Relaxed structures: P63/mmc MoSe2(0001) on P-3m1 BaMg2Bi2(0001)

7 cells of MoSe2(0001) on 3 of BaMg2Bi2(0001), with [5-4-10] along [1-100]; the film is strained by −3.9% and −3.9% in the plane and +2.4% along its normal. The learned potential PET-MAD placed the film on the substrate, for up to three pairs of terminations. DFT then relaxed up to 6 Å on each side of the interface, with the rest of the substrate held and the rest of the film rigid, and the same atoms of each slab alone.

The interface (9 Ba, 18 Bi, 18 Mg, 28 Mo and 56 Se atoms), relaxed in r2SCAN+rVV10:
129
Lattice="0 8.4186 0 -7.2907 -4.2093 0 0 0 64" pbc="T T F"
Mg -4.864 -2.804 7.67
Mg -2.433 1.406 7.67
Mg -0.003 5.615 7.67
Bi -2.431 -1.402 8.222
Bi -4.861 2.807 8.222
Bi -0.001 2.807 8.222
Ba -7.288 -4.205 10.523
Ba -4.858 0.004 10.523
Ba -2.428 4.213 10.523
Bi -4.861 -2.806 12.726
Bi -2.43 1.403 12.726
Bi 0 5.612 12.726
Mg -2.43 -1.403 13.657
Mg -4.861 2.806 13.657
Mg 0 2.806 13.657
Mg -4.861 -2.806 15.672
Mg -2.43 1.403 15.672
Mg 0 5.612 15.672
Bi -2.43 -1.403 16.604
Bi -4.861 2.806 16.604
Bi 0 2.806 16.604
Ba -4.861 0 18.789
Ba 0 0 18.789
Ba -2.43 4.209 18.789
Bi -4.861 -2.806 20.974
Bi -2.43 1.403 20.974
Bi 0 5.612 20.974
Mg -2.43 -1.403 21.906
Mg -4.861 2.806 21.906
Mg 0 2.806 21.906
Mg -4.861 -2.806 23.92
Mg -2.43 1.403 23.92
Mg 0 5.612 23.92
Bi -2.43 -1.403 24.852
Bi -4.861 2.806 24.852
Bi 0 2.806 24.852
Ba -4.847 0.003 27.032
Ba -0.003 0.011 27.033
Ba -2.431 4.205 27.036
Bi -7.279 1.404 29.207
Bi -4.854 -2.796 29.289
Bi -2.428 1.414 29.306
Mg -7.285 -1.37 30.026
Mg -4.89 2.806 30.027
Mg -2.377 7.003 30.011
Se -6.809 -0.201 32.81
Se -3.687 0.414 32.81
Se -0.554 1.04 32.802
Se -5.75 2.838 32.808
Se -2.653 3.436 32.797
Se -1.628 6.446 32.809
Se -4.728 -2.576 32.859
Mo -6.461 -1.989 34.547
Mo -3.35 -1.376 34.549
Mo -5.421 1.02 34.511
Mo -2.3 1.628 34.505
Mo -4.374 4.041 34.536
Mo -1.26 4.63 34.505
Mo -0.218 7.646 34.5
Se -6.815 -0.169 36.221
Se -3.69 0.441 36.227
Se -0.573 1.016 36.222
Se -5.776 2.828 36.211
Se -2.634 3.429 36.22
Se -1.592 6.437 36.215
Se -4.727 -2.584 36.256
Se -6.456 -1.982 39.492
Se -3.331 -1.381 39.492
Se -5.414 1.024 39.492
Se -2.289 1.625 39.492
Se -4.373 4.031 39.492
Se -1.248 4.632 39.492
Se -0.206 7.639 39.492
Mo -4.72 -2.585 41.194
Mo -6.803 -0.179 41.194
Mo -3.678 0.422 41.194
Mo -0.554 1.023 41.194
Mo -5.761 2.827 41.194
Mo -2.637 3.429 41.194
Mo -1.595 6.435 41.194
Se -6.456 -1.983 42.896
Se -3.331 -1.382 42.896
Se -5.414 1.024 42.896
Se -2.29 1.625 42.896
Se -4.373 4.03 42.896
Se -1.248 4.632 42.896
Se -0.207 7.638 42.896
Se -4.717 -2.587 46.218
Se -6.8 -0.182 46.218
Se -3.675 0.419 46.218
Se -0.551 1.021 46.218
Se -5.759 2.825 46.218
Se -2.634 3.426 46.218
Se -1.592 6.433 46.218
Mo -6.452 -1.985 47.919
Mo -3.328 -1.384 47.919
Mo -5.411 1.022 47.919
Mo -2.286 1.623 47.919
Mo -4.369 4.028 47.919
Mo -1.245 4.63 47.919
Mo -0.203 7.636 47.919
Se -4.718 -2.587 49.621
Se -6.801 -0.182 49.621
Se -3.676 0.42 49.621
Se -0.551 1.021 49.621
Se -5.759 2.825 49.621
Se -2.635 3.426 49.621
Se -1.593 6.433 49.621
Se -6.451 -1.987 52.93
Se -3.327 -1.386 52.93
Se -5.41 1.019 52.93
Se -2.285 1.621 52.93
Se -4.368 4.026 52.93
Se -1.244 4.627 52.93
Se -0.202 7.634 52.93
Mo -4.716 -2.589 54.624
Mo -6.799 -0.184 54.624
Mo -3.674 0.417 54.624
Mo -0.55 1.019 54.624
Mo -5.757 2.823 54.624
Mo -2.633 3.424 54.624
Mo -1.591 6.431 54.624
Se -6.453 -1.989 56.325
Se -3.329 -1.388 56.325
Se -5.412 1.017 56.325
Se -2.287 1.619 56.325
Se -4.37 4.024 56.325
Se -1.245 4.625 56.325
Se -0.204 7.632 56.325

The strained slab of P63/mmc MoSe2(0001) alone (28 Mo and 56 Se atoms), relaxed in r2SCAN+rVV10:
84
Lattice="0 8.4186 0 -7.2907 -4.2093 0 0 0 38.4" pbc="T T F"
Se -4.714 -2.574 7.433
Se -6.797 -0.168 7.433
Se -3.672 0.433 7.433
Se -0.548 1.034 7.433
Se -5.755 2.838 7.433
Se -2.631 3.44 7.433
Se -1.589 6.446 7.433
Mo -6.45 -1.973 9.134
Mo -3.326 -1.372 9.134
Mo -5.409 1.033 9.134
Mo -2.284 1.635 9.134
Mo -4.367 4.04 9.134
Mo -1.243 4.641 9.134
Mo -0.201 7.648 9.134
Se -4.714 -2.573 10.837
Se -6.797 -0.168 10.836
Se -3.672 0.433 10.836
Se -0.547 1.034 10.836
Se -5.755 2.838 10.836
Se -2.63 3.44 10.836
Se -1.589 6.446 10.836
Se -6.45 -1.971 14.136
Se -3.326 -1.369 14.136
Se -5.409 1.036 14.136
Se -2.284 1.637 14.136
Se -4.367 4.043 14.136
Se -1.242 4.644 14.136
Se -0.201 7.65 14.136
Mo -4.714 -2.573 15.838
Mo -6.797 -0.168 15.838
Mo -3.673 0.434 15.838
Mo -0.548 1.035 15.838
Mo -5.756 2.839 15.838
Mo -2.631 3.44 15.838
Mo -1.59 6.447 15.838
Se -6.45 -1.971 17.54
Se -3.326 -1.37 17.54
Se -5.409 1.035 17.54
Se -2.284 1.637 17.54
Se -4.367 4.042 17.54
Se -1.243 4.643 17.54
Se -0.201 7.65 17.54
Se -4.712 -2.576 20.862
Se -6.795 -0.17 20.862
Se -3.67 0.431 20.862
Se -0.545 1.032 20.862
Se -5.753 2.836 20.862
Se -2.629 3.438 20.862
Se -1.587 6.444 20.862
Mo -6.447 -1.973 22.563
Mo -3.322 -1.372 22.563
Mo -5.406 1.033 22.563
Mo -2.281 1.635 22.563
Mo -4.364 4.04 22.563
Mo -1.239 4.641 22.563
Mo -0.198 7.648 22.563
Se -4.712 -2.575 24.265
Se -6.795 -0.17 24.265
Se -3.671 0.431 24.265
Se -0.546 1.033 24.265
Se -5.754 2.837 24.265
Se -2.629 3.438 24.265
Se -1.588 6.445 24.265
Se -6.446 -1.976 27.574
Se -3.321 -1.374 27.574
Se -5.404 1.031 27.574
Se -2.28 1.632 27.574
Se -4.363 4.038 27.574
Se -1.238 4.639 27.574
Se -0.197 7.646 27.574
Mo -4.71 -2.578 29.267
Mo -6.794 -0.172 29.267
Mo -3.669 0.429 29.267
Mo -0.544 1.03 29.267
Mo -5.752 2.834 29.267
Mo -2.627 3.436 29.267
Mo -1.586 6.442 29.267
Se -6.448 -1.977 30.968
Se -3.323 -1.376 30.968
Se -5.406 1.029 30.968
Se -2.281 1.631 30.968
Se -4.365 4.036 30.968
Se -1.24 4.637 30.968
Se -0.199 7.644 30.968
